Relaxed structures: AgAuS

One point defect at a time was put into AgAuS: S vacancy; Au vacancy. The perfect cell has 36 atoms. Its lattice was held, and the atoms relaxed.

AgAuS (P21/m), relaxed in rVV10:
{"group": "P2_1/m", "cell": {"a": 4.17, "b": 6.048, "c": 5.86, "beta": 109.13}, "sites": [["Ag", "2a", 0, 0, 0], ["Au", "2c", 0, 0, 0.5], ["S", "2e", 0.3265, 0.75, 0.8029]]}

A neutral S vacancy in AgAuS (P21/m), 36-atom cell, relaxed in rVV10:
35
Lattice="4.7948 -6.0476 6.6898 4.7948 6.0476 6.6898 -7.4368 6.0476 4.0688" pbc="T T T"
Au 0.302 0.015 2.887
S -0.779 1.536 4.396
Ag -3.325 3.02 4.94
S 3.389 1.581 5.198
S -5.99 4.536 5.519
Ag 0.77 3.012 5.84
Ag 0.77 6.06 5.84
Ag 0.518 -0.01 5.85
S -1.863 4.536 6.4
Ag 4.709 -3.015 6.673
Ag 4.709 -0.008 6.673
S 1.969 -1.512 7.231
S 2.211 4.536 7.294
Au -2.928 2.928 7.806
Au -2.928 6.143 7.806
Au 0.895 0.004 8.748
Au 0.895 9.067 8.748
Au 1.118 3.045 8.817
Au 1.118 6.026 8.817
Au 5.154 -3.027 9.583
Au 5.154 0.003 9.583
Au 5.097 3.009 9.577
S -0.007 1.563 10.3
S -0.007 7.508 10.3
Ag -2.555 -0.02 10.664
Ag -2.555 9.092 10.664
S 4.015 1.488 11.086
Ag 1.47 0.003 11.63
Ag 1.679 3.145 11.705
Ag 1.679 5.927 11.705
S 8.184 1.443 11.888
S -1.226 4.536 12.148
Ag 5.313 3.034 12.54
Au 1.842 3.207 14.421
Au 1.842 5.865 14.421

A neutral Au vacancy in AgAuS (P21/m), 36-atom cell, relaxed in rVV10:
{"group": "P-1", "cell": {"a": 10.214, "b": 10.214, "c": 10.413, "alpha": 105.34, "beta": 115.04, "gamma": 107.39}, "sites": [["Ag", "1c", 0, 0.5, 0], ["Ag", "1d", 0.5, 0, 0], ["Ag", "2i", 0.0058, 0.18, 0.6786], ["Ag", "2i", 0.2332, 0.4217, 0.637], ["Ag", "2i", 0.2401, 0.7347, 0.9786], ["Ag", "2i", 0.2494, 0.0731, 0.3235], ["Ag", "2i", 0.4981, 0.3318, 0.3352], ["Au", "1f", 0.5, 0, 0.5], ["Au", "2i", 0.0032, 0.1654, 0.1717], ["Au", "2i", 0.2372, 0.7302, 0.5009], ["Au", "2i", 0.2458, 0.0807, 0.8291], ["Au", "2i", 0.252, 0.4161, 0.1675], ["Au", "2i", 0.4951, 0.3339, 0.8323], ["S", "2i", 0.028, 0.7661, 0.0371], ["S", "2i", 0.0343, 0.0941, 0.38], ["S", "2i", 0.0352, 0.4391, 0.7068], ["S", "2i", 0.4697, 0.4003, 0.6233], ["S", "2i", 0.48, 0.735, 0.9595], ["S", "2i", 0.4878, 0.072, 0.2975]]}
